Relaxed surfaces of Ca3Pd2AsP2 (Cmcm)

Miller indices refer to the conventional cell with roughly a = 4.2 Å, b = 10.6 Å, c = 14.9 Å. A slab's termination, or an adsorbate's site, needn't be the most stable one. Unless it was free, the lattice is the bulk crystal's, which may come from another functional.

A (001) slab (2 As, 6 Ca, 4 P and 4 Pd atoms), relaxed in r2SCAN with the first 7 atoms held:
16
Lattice="4.1636 0 0 2.0818 5.3185 0 0 0 27.894" pbc="T T F"
Ca 4.164 3.783 10.603
Pd 2.082 1.487 10.862
Ca 4.164 0.785 12.919
As 2.082 3.058 12.919
Pd 2.082 1.487 14.975
Ca 4.164 3.783 15.234
P 4.164 0.786 15.87
Pd 4.164 4.044 7.667
Ca 2.082 1.728 7.913
P 2.082 4.894 7.932
P 4.164 0.711 9.951
P 2.082 4.529 17.422
Ca 2.082 1.516 18.102
Pd 4.164 3.841 18.314
As 4.164 2.275 20.289
Ca 2.082 4.453 20.464

A (001) slab (2 As, 6 Ca, 4 P and 4 Pd atoms), relaxed in r2SCAN with the first 10 atoms held:
16
Lattice="4.1636 0 0 2.0818 5.3185 0 0 0 27.894" pbc="T T F"
Ca 2.082 4.453 6.18
As 4.164 2.275 6.355
Pd 4.164 3.841 8.33
Ca 2.082 1.516 8.542
P 2.082 4.529 9.222
P 4.164 0.786 10.774
Ca 4.164 3.783 11.41
Pd 2.082 1.487 11.669
Ca 4.164 0.785 13.725
As 2.082 3.058 13.725
Pd 2.082 1.552 15.764
Ca 4.164 3.819 16.058
P 4.164 0.757 16.686
Ca 2.082 1.779 18.722
P 2.082 4.945 18.712
Pd 4.164 4.096 18.981

A (001) slab with H added as an adsorbate (4 As, 12 Ca, 1 H, 8 P and 8 Pd atoms), relaxed in r2SCAN with the first 20 atoms held:
33
Lattice="2.0818 5.3185 0 -6.2454 5.3185 0 0 0 27.894" pbc="T T F"
Ca -2.082 4.453 6.18
Ca -4.164 9.771 6.18
As 0 2.275 6.355
As -2.082 7.593 6.355
Pd -4.164 3.841 8.33
Pd 0 3.841 8.33
Ca -4.164 6.835 8.542
Ca 0 6.835 8.542
P -2.082 4.529 9.222
P -4.164 9.847 9.222
P 0 0.786 10.774
P -2.082 6.104 10.774
Ca -4.164 3.783 11.41
Ca 0 3.783 11.41
Pd -4.164 6.806 11.669
Pd 0 6.806 11.669
Ca 0 0.785 13.725
As -2.082 3.058 13.725
Ca -2.082 6.103 13.725
As -4.164 8.377 13.725
Pd -4.164 6.827 15.805
Pd 0.006 6.841 15.777
Ca -0.001 3.796 16.02
Ca -4.171 3.798 16.096
P -0.007 0.79 16.704
P -2.068 6.073 16.656
P -2.143 4.634 18.345
P -4.092 10.111 18.501
Ca -4.047 6.962 18.832
Ca -0.094 6.999 18.806
Pd 0.014 4.109 18.892
Pd -4.17 3.891 19.145
H -2.058 7.696 20.006

A (001) slab with H added as an adsorbate (4 As, 12 Ca, 1 H, 8 P and 8 Pd atoms), relaxed in r2SCAN with the first 22 atoms held:
33
Lattice="2.0818 5.3185 0 -6.2454 5.3185 0 0 0 27.894" pbc="T T F"
Pd -4.164 4.044 6.417
Pd 0 4.044 6.417
P -2.082 4.894 6.682
Ca -4.164 7.047 6.663
Ca 0 7.047 6.663
P -4.164 10.213 6.682
P 0 0.711 8.701
P -2.082 6.029 8.701
Ca -4.164 3.783 9.353
Ca 0 3.783 9.353
Pd -4.164 6.806 9.612
Pd 0 6.806 9.612
Ca 0 0.785 11.669
As -2.082 3.058 11.669
Ca -2.082 6.103 11.669
As -4.164 8.377 11.669
Pd -4.164 6.806 13.725
Pd 0 6.806 13.725
Ca -4.164 3.783 13.984
Ca 0 3.783 13.984
P 0 0.786 14.62
P -2.082 6.104 14.62
P -2.083 4.545 16.195
P -4.162 9.845 16.171
Ca 0.006 6.848 16.793
Ca -4.187 6.854 16.81
Pd -4.163 3.853 17.111
Pd 0.004 3.852 17.071
As -0.023 2.261 19.064
As -2.052 7.592 19.142
Ca -2.037 4.442 19.194
Ca -4.215 9.845 19.163
H -3.616 7.455 19.32

A (001) slab with CO added as an adsorbate (4 As, 1 C, 12 Ca, 1 O, 8 P and 8 Pd atoms), relaxed in r2SCAN with the first 20 atoms held:
34
Lattice="2.0818 5.3185 0 -6.2454 5.3185 0 0 0 27.894" pbc="T T F"
Ca -2.082 4.453 6.18
Ca -4.164 9.771 6.18
As 0 2.275 6.355
As -2.082 7.593 6.355
Pd -4.164 3.841 8.33
Pd 0 3.841 8.33
Ca -4.164 6.835 8.542
Ca 0 6.835 8.542
P -2.082 4.529 9.222
P -4.164 9.847 9.222
P 0 0.786 10.774
P -2.082 6.104 10.774
Ca -4.164 3.783 11.41
Ca 0 3.783 11.41
Pd -4.164 6.806 11.669
Pd 0 6.806 11.669
Ca 0 0.785 13.725
As -2.082 3.058 13.725
Ca -2.082 6.103 13.725
As -4.164 8.377 13.725
Pd -4.164 6.85 15.77
Pd 0.002 6.847 15.769
Ca -0.004 3.804 16.007
Ca -4.165 3.818 16.106
P 0.01 0.764 16.674
P -2.087 6.122 16.683
P -2.178 4.703 18.438
P -4.073 10.114 18.547
Ca 0.013 7.031 18.743
Pd 0.004 4.125 18.836
Ca -4.153 6.993 18.754
Pd -4.158 3.84 19.386
C -2.101 8.034 20.904
O -2.133 7.487 21.92

A (001) slab (4 As, 12 Ca, 8 P and 8 Pd atoms), relaxed in r2SCAN with the first 20 atoms held:
32
Lattice="2.0818 5.3185 0 -6.2454 5.3185 0 0 0 27.894" pbc="T T F"
Ca -2.082 4.453 6.18
Ca -4.164 9.771 6.18
As 0 2.275 6.355
As -2.082 7.593 6.355
Pd -4.164 3.841 8.33
Pd 0 3.841 8.33
Ca -4.164 6.835 8.542
Ca 0 6.835 8.542
P -2.082 4.529 9.222
P -4.164 9.847 9.222
P 0 0.786 10.774
P -2.082 6.104 10.774
Ca -4.164 3.783 11.41
Ca 0 3.783 11.41
Pd -4.164 6.806 11.669
Pd 0 6.806 11.669
Ca 0 0.785 13.725
As -2.082 3.058 13.725
Ca -2.082 6.103 13.725
As -4.164 8.377 13.725
Pd -4.164 6.87 15.764
Pd -0.001 6.869 15.765
Ca -4.165 3.818 16.057
Ca 0 3.818 16.058
P -0.001 0.752 16.687
P -2.083 6.069 16.688
P -2.083 4.944 18.719
Ca -4.166 7.092 18.723
Ca -0.002 7.091 18.723
P -4.167 10.263 18.715
Pd -4.166 4.092 18.98
Pd -0.002 4.091 18.985
